Relaxed structures: Cmcm Ca3VN3(100) on Ia-3 Lu2O3(100)

2 cells of Ca3VN3(100) on 1 of Lu2O3(100), with [001] along [001]; the film is strained by +1.5% and −0.8% in the plane and +0.1% along its normal. The learned potential PET-MAD placed the film on the substrate, for up to three pairs of terminations. DFT then relaxed up to 6 Å on each side of the interface, with the rest of the substrate held and the rest of the film rigid, and the same atoms of each slab alone.

The interface (72 Ca, 64 Lu, 72 N, 96 O and 24 V atoms), relaxed in r2SCAN+rVV10:
328
Lattice="10.2395 0 0 0 10.2395 0 0 0 60.48" pbc="T T F"
O 8.641 6.395 6.61
Lu 4.771 7.437 7.816
Lu 9.754 7.615 7.817
Lu 7.916 5.096 8.066
Lu 2.535 0.127 8.152
O 1.357 8.552 8.547
O 3.85 1.578 8.786
O 9.248 3.618 8.825
O 6.37 6.756 8.766
O 3.634 6.191 8.874
O 4.071 9.027 8.91
O 8.786 9.011 8.9
O 6.956 0.855 9.038
O 1.242 1.13 9.347
O 6.459 3.995 9.255
O 9.104 6.34 9.382
Lu 5.287 0.431 10.041
Lu 7.758 2.461 10
Lu 5.215 5.334 10.229
Lu 2.547 7.615 10.215
Lu 10.178 9.929 10.219
Lu 2.668 2.428 10.311
Lu 7.63 7.798 10.255
Lu 10.121 4.731 10.366
O 1.131 6.339 11.22
O 9.194 1.216 11.305
O 4.031 3.875 11.273
O 6.14 9.032 11.267
O 1.57 9.105 11.528
O 3.576 1.097 11.603
O 1.256 3.55 11.598
O 8.688 4.011 11.648
O 6.685 6.244 11.588
O 6.373 1.624 11.675
O 3.877 6.683 11.69
O 8.98 8.693 11.739
Lu 7.64 0.053 12.469
Lu 2.584 5.116 12.48
Lu 4.822 2.536 12.82
Lu 9.899 2.548 12.828
Lu 0.331 7.689 12.812
Lu 5.445 7.681 12.811
Lu 2.564 10.225 13.148
Lu 7.667 5.125 13.167
O 1.23 1.562 13.953
O 6.349 3.558 13.953
O 9.01 6.682 13.953
O 3.89 8.678 13.953
O 8.678 1.11 14.073
O 3.558 4.01 14.073
O 1.562 6.229 14.073
O 6.682 9.13 14.073
O 4.01 1.23 14.405
O 9.13 3.89 14.405
O 6.229 6.349 14.405
O 1.11 9.01 14.405
Lu 0 0.339 15.403
Lu 2.56 2.56 15.403
Lu 7.68 2.56 15.403
Lu 5.12 4.78 15.403
Lu 0 5.459 15.403
Lu 2.56 7.68 15.403
Lu 7.68 7.68 15.403
Lu 5.12 9.9 15.403
O 6.229 1.23 16.401
O 1.11 3.89 16.401
O 4.01 6.349 16.401
O 9.13 9.01 16.401
O 1.562 1.11 16.733
O 6.682 4.01 16.733
O 8.678 6.229 16.733
O 3.558 9.13 16.733
O 9.01 1.562 16.854
O 3.89 3.558 16.854
O 1.23 6.682 16.854
O 6.349 8.678 16.854
Lu 7.68 0 17.624
Lu 2.56 5.12 17.624
Lu 0.339 2.56 17.963
Lu 5.459 2.56 17.963
Lu 4.78 7.68 17.963
Lu 9.9 7.68 17.963
Lu 2.56 0 18.303
Lu 7.68 5.12 18.303
O 3.89 1.562 19.073
O 9.01 3.558 19.073
O 6.349 6.682 19.073
O 1.23 8.678 19.073
O 6.682 1.11 19.193
O 1.562 4.01 19.193
O 3.558 6.229 19.193
O 8.678 9.13 19.193
O 1.11 1.23 19.525
O 6.229 3.89 19.525
O 9.13 6.349 19.525
O 4.01 9.01 19.525
Lu 5.12 0.339 20.523
Lu 2.56 2.56 20.523
Lu 7.68 2.56 20.523
Lu 0 4.78 20.523
Lu 5.12 5.459 20.523
Lu 2.56 7.68 20.523
Lu 7.68 7.68 20.523
Lu 0 9.9 20.523
O 9.13 1.23 21.521
O 4.01 3.89 21.521
O 1.11 6.349 21.521
O 6.229 9.01 21.521
O 3.558 1.11 21.853
O 8.678 4.01 21.853
O 6.682 6.229 21.853
O 1.562 9.13 21.853
O 6.349 1.562 21.973
O 1.23 3.558 21.973
O 3.89 6.682 21.973
O 9.01 8.678 21.973
Lu 7.683 0.02 22.722
Lu 2.585 5.106 22.709
Lu 4.775 2.569 23.089
Lu 9.89 2.553 23.074
Lu 0.344 7.701 23.062
Lu 5.452 7.674 23.073
Lu 2.566 0.007 23.422
Lu 7.664 5.136 23.432
O 3.885 8.672 24.148
O 1.227 1.565 24.211
O 6.319 3.617 24.184
O 1.604 6.245 24.227
O 8.664 1.116 24.318
O 3.544 4.004 24.337
O 9.027 6.68 24.309
O 6.706 9.121 24.291
O 4.021 1.237 24.642
O 9.095 3.9 24.603
O 1.076 9.029 24.626
O 6.242 6.379 24.706
Lu 0.168 5.388 25.453
Lu 0.006 0.362 25.637
Lu 7.639 2.641 25.636
Lu 2.53 7.703 25.642
Lu 7.665 7.829 25.596
Lu 5.105 9.9 25.641
Lu 2.559 2.552 25.671
Lu 5.08 4.804 25.706
O 1.1 3.861 26.549
O 6.276 1.231 26.591
O 3.843 6.264 26.641
O 9.105 9.089 26.707
O 3.545 9.154 26.796
O 0.961 6.654 26.919
O 6.548 3.917 27.027
O 1.535 1.12 27.054
O 8.967 1.698 27.066
O 6.424 8.689 27.061
O 3.777 3.5 27.23
Lu 7.709 0.085 27.761
Lu 2.341 5.33 27.967
Lu 0.361 2.471 28.147
Lu 5.359 2.521 28.08
Ca 4.71 7.72 28.111
Ca 0.141 8.03 28.513
Ca 2.713 10.047 28.615
N 5.149 0.272 29.078
N 2.46 7.649 29.13
O 1.259 4.031 29.154
N 8.365 0.235 29.925
Ca 6.577 9.02 30.235
N 9.534 7.045 30.325
N 5.222 2.773 30.448
V 4.936 1.01 30.645
V 9.932 0.649 30.737
N 10.137 2.395 30.714
Ca 2.517 2.968 30.698
Ca 7.71 2.643 30.761
Ca 0.041 4.914 30.765
Ca 5.336 5.075 30.839
N 2.998 5.274 30.814
V 2.785 7.023 30.758
V 7.953 6.68 30.872
N 7.782 4.929 31.009
N 5.239 0.075 32.191
N 7.502 7.704 32.323
N 10.231 0.041 32.404
Ca 0.076 7.811 32.432
N 2.576 7.758 32.424
Ca 2.518 10.2 32.462
Ca 5.087 7.772 32.624
Ca 7.722 10.231 32.619
Ca 0.047 2.608 33.12
Ca 5.125 2.698 33.127
Ca 2.611 5.079 33.171
N 7.675 2.507 33.311
N 2.589 2.579 33.316
Ca 7.73 4.912 33.303
N 0.09 5.065 33.369
N 5.178 5.094 33.364
N 2.571 0.028 34.976
N 7.691 0.028 34.976
V 2.587 1.838 34.976
V 7.706 1.838 34.976
V 0.008 5.869 34.977
V 5.128 5.869 34.977
N 0.036 7.68 34.976
N 5.156 7.68 34.976
Ca 2.583 7.862 34.978
Ca 7.703 7.862 34.978
Ca 0.017 10.088 34.977
Ca 5.136 10.088 34.977
N 2.586 2.582 36.624
N 7.705 2.582 36.624
N 0.019 5.132 36.627
N 5.139 5.132 36.627
Ca 0.03 2.679 36.795
Ca 5.15 2.679 36.795
Ca 2.569 5.035 36.796
Ca 7.689 5.035 36.796
Ca 0.029 7.797 37.409
Ca 5.148 7.797 37.409
Ca 2.568 10.154 37.41
Ca 7.687 10.154 37.41
N 0.015 0.007 37.579
N 5.135 0.007 37.579
N 2.59 7.702 37.58
N 7.709 7.702 37.58
V 0.008 0.749 39.227
V 5.128 0.749 39.227
N 0.036 2.56 39.227
N 5.156 2.56 39.227
Ca 2.583 2.742 39.229
Ca 7.703 2.742 39.229
Ca 0.017 4.969 39.227
Ca 5.136 4.969 39.227
N 2.571 5.148 39.227
N 7.691 5.148 39.227
V 2.587 6.958 39.227
V 7.706 6.958 39.227
N 0.019 0.012 40.878
N 5.139 0.012 40.878
N 2.586 7.702 40.875
N 7.705 7.702 40.875
Ca 0.03 7.799 41.046
Ca 5.15 7.799 41.046
Ca 2.569 10.155 41.047
Ca 7.689 10.155 41.047
Ca 0.029 2.677 41.659
Ca 5.148 2.677 41.659
Ca 2.568 5.035 41.66
Ca 7.687 5.035 41.66
N 2.59 2.582 41.831
N 7.709 2.582 41.831
N 0.015 5.127 41.83
N 5.135 5.127 41.83
N 2.571 0.028 43.478
N 7.691 0.028 43.478
V 2.587 1.838 43.478
V 7.706 1.838 43.478
V 0.008 5.869 43.478
V 5.128 5.869 43.478
N 0.036 7.68 43.478
N 5.156 7.68 43.478
Ca 2.583 7.862 43.48
Ca 7.703 7.862 43.48
Ca 0.017 10.088 43.478
Ca 5.136 10.088 43.478
N 2.586 2.582 45.126
N 7.705 2.582 45.126
N 0.019 5.132 45.129
N 5.139 5.132 45.129
Ca 0.03 2.679 45.297
Ca 5.15 2.679 45.297
Ca 2.569 5.035 45.298
Ca 7.689 5.035 45.298
Ca 0.029 7.797 45.91
Ca 5.148 7.797 45.91
Ca 2.568 10.154 45.911
Ca 7.687 10.154 45.911
N 0.015 0.007 46.081
N 5.135 0.007 46.081
N 2.59 7.702 46.082
N 7.709 7.702 46.082
V 0.008 0.749 47.729
V 5.128 0.749 47.729
N 0.036 2.56 47.728
N 5.156 2.56 47.728
Ca 2.583 2.742 47.73
Ca 7.703 2.742 47.73
Ca 0.017 4.969 47.729
Ca 5.136 4.969 47.729
N 2.571 5.148 47.729
N 7.691 5.148 47.729
V 2.587 6.958 47.729
V 7.706 6.958 47.729
N 2.587 7.711 49.36
N 7.706 7.711 49.36
N 0.018 10.232 49.358
N 5.138 10.232 49.358
Ca 0.022 7.772 49.498
Ca 5.142 7.772 49.498
Ca 2.576 10.175 49.497
Ca 7.696 10.175 49.497
Ca 0.024 2.696 50.142
Ca 5.144 2.696 50.142
Ca 2.579 5.014 50.146
Ca 7.699 5.014 50.146
N 2.584 2.557 50.295
N 7.704 2.557 50.295
N 0.021 5.15 50.301
N 5.14 5.15 50.301
Ca 0.021 10.022 51.848
Ca 5.141 10.022 51.848
N 2.588 0.007 51.855
N 7.707 0.007 51.855
V 2.585 1.8 51.945
V 7.705 1.8 51.945
V 0.024 5.908 51.95
V 5.143 5.908 51.95
N 0.031 7.701 51.86
N 5.151 7.701 51.86
Ca 2.582 7.925 51.852
Ca 7.702 7.925 51.852
N 2.601 2.694 53.48
N 7.721 2.694 53.48
N 0.048 5.008 53.481
N 5.167 5.008 53.481
Ca 0.034 2.803 53.763
Ca 5.153 2.803 53.763
Ca 2.59 4.901 53.772
Ca 7.71 4.901 53.772

The strained slab of Cmcm Ca3VN3(100) alone (72 Ca, 72 N and 24 V atoms), relaxed in r2SCAN+rVV10:
168
Lattice="10.2395 0 0 0 10.2395 0 0 0 38.4" pbc="T T F"
Ca 0.318 8.113 6.703
Ca 7.294 9.884 6.706
Ca 4.807 7.795 6.791
Ca 2.804 10.205 6.794
N 2.522 7.966 7.159
N 5.089 10.033 7.16
N 8.37 0.647 8.271
N 9.485 7.115 8.272
V 4.996 0.783 8.703
V 10.03 0.871 8.723
N 5.072 2.568 8.746
Ca 7.614 2.782 8.725
Ca 0.001 4.981 8.728
N 2.541 5.195 8.749
V 7.825 6.892 8.724
V 2.618 6.98 8.704
N 0.078 2.613 8.805
Ca 2.525 2.845 8.827
Ca 5.089 4.918 8.829
N 7.535 5.15 8.807
N 0.037 0.121 10.333
N 7.58 7.643 10.334
N 5.078 0.078 10.351
N 2.541 7.686 10.351
Ca 10.22 7.836 10.415
Ca 7.637 10.169 10.415
Ca 5.104 7.835 10.469
Ca 2.514 10.17 10.469
Ca 5.095 2.66 11.145
Ca 2.521 5.102 11.148
Ca 10.222 2.71 11.155
Ca 7.633 5.052 11.157
N 2.541 2.635 11.281
N 7.651 2.612 11.271
N 5.074 5.126 11.283
N 10.203 5.149 11.273
N 2.523 0.057 12.908
N 7.643 0.057 12.908
V 2.538 1.867 12.908
V 7.658 1.867 12.908
V 5.079 5.897 12.908
V 10.199 5.897 12.908
N 5.107 7.709 12.907
N 10.227 7.709 12.907
Ca 2.535 7.891 12.909
Ca 7.655 7.891 12.909
Ca 5.088 10.117 12.908
Ca 10.208 10.117 12.908
N 2.537 2.611 14.555
N 7.657 2.611 14.555
N 5.09 5.161 14.558
N 10.21 5.161 14.558
Ca 5.101 2.708 14.726
Ca 10.221 2.708 14.726
Ca 2.521 5.063 14.727
Ca 7.641 5.063 14.727
Ca 5.1 7.825 15.34
Ca 10.22 7.825 15.34
Ca 2.519 10.183 15.341
Ca 7.639 10.183 15.341
N 5.086 0.036 15.51
N 10.206 0.036 15.51
N 2.541 7.731 15.511
N 7.661 7.731 15.511
V 5.079 0.777 17.159
V 10.199 0.777 17.159
N 5.107 2.589 17.158
N 10.227 2.589 17.158
Ca 2.535 2.771 17.16
Ca 7.655 2.771 17.16
Ca 5.088 4.997 17.159
Ca 10.208 4.997 17.159
N 2.523 5.177 17.158
N 7.643 5.177 17.158
V 2.538 6.986 17.158
V 7.658 6.986 17.158
N 5.09 0.041 18.809
N 10.21 0.041 18.809
N 2.537 7.731 18.806
N 7.657 7.731 18.806
Ca 5.101 7.828 18.977
Ca 10.221 7.828 18.977
Ca 2.521 10.183 18.978
Ca 7.641 10.183 18.978
Ca 5.1 2.706 19.59
Ca 10.22 2.706 19.59
Ca 2.519 5.063 19.592
Ca 7.639 5.063 19.592
N 2.541 2.611 19.762
N 7.661 2.611 19.762
N 5.086 5.155 19.761
N 10.206 5.155 19.761
N 2.523 0.057 21.409
N 7.643 0.057 21.409
V 2.538 1.867 21.409
V 7.658 1.867 21.409
V 5.079 5.897 21.41
V 10.199 5.897 21.41
N 5.107 7.709 21.409
N 10.227 7.709 21.409
Ca 2.535 7.891 21.411
Ca 7.655 7.891 21.411
Ca 5.088 10.117 21.409
Ca 10.208 10.117 21.409
N 2.537 2.611 23.057
N 7.657 2.611 23.057
N 5.09 5.161 23.06
N 10.21 5.161 23.06
Ca 5.101 2.708 23.228
Ca 10.221 2.708 23.228
Ca 2.521 5.063 23.229
Ca 7.641 5.063 23.229
Ca 5.1 7.825 23.841
Ca 10.22 7.825 23.841
Ca 2.519 10.183 23.842
Ca 7.639 10.183 23.842
N 5.086 0.036 24.012
N 10.206 0.036 24.012
N 2.541 7.731 24.013
N 7.661 7.731 24.013
V 5.079 0.777 25.66
V 10.199 0.777 25.66
N 5.107 2.589 25.66
N 10.227 2.589 25.66
Ca 2.535 2.771 25.662
Ca 7.655 2.771 25.662
Ca 5.088 4.997 25.66
Ca 10.208 4.997 25.66
N 2.523 5.177 25.66
N 7.643 5.177 25.66
V 2.538 6.986 25.66
V 7.658 6.986 25.66
N 5.089 0.021 27.289
N 10.209 0.021 27.289
N 2.538 7.739 27.291
N 7.658 7.739 27.291
Ca 5.093 7.801 27.429
Ca 10.213 7.801 27.429
Ca 2.528 10.204 27.428
Ca 7.648 10.204 27.428
Ca 5.095 2.725 28.073
Ca 10.215 2.725 28.073
Ca 2.531 5.043 28.077
Ca 7.651 5.043 28.077
N 2.536 2.586 28.226
N 7.656 2.586 28.226
N 5.092 5.178 28.232
N 10.212 5.178 28.232
N 2.539 0.036 29.786
N 7.659 0.036 29.786
N 5.103 7.729 29.791
N 10.223 7.729 29.791
Ca 2.533 7.954 29.783
Ca 7.653 7.954 29.783
Ca 5.093 10.05 29.779
Ca 10.212 10.05 29.779
V 2.537 1.829 29.877
V 7.656 1.829 29.877
V 5.095 5.936 29.881
V 10.215 5.936 29.881
N 2.552 2.723 31.411
N 7.672 2.723 31.411
N -0.001 5.036 31.412
N 5.119 5.036 31.412
Ca 5.105 2.832 31.694
Ca 10.225 2.832 31.694
Ca 2.542 4.93 31.703
Ca 7.662 4.93 31.703
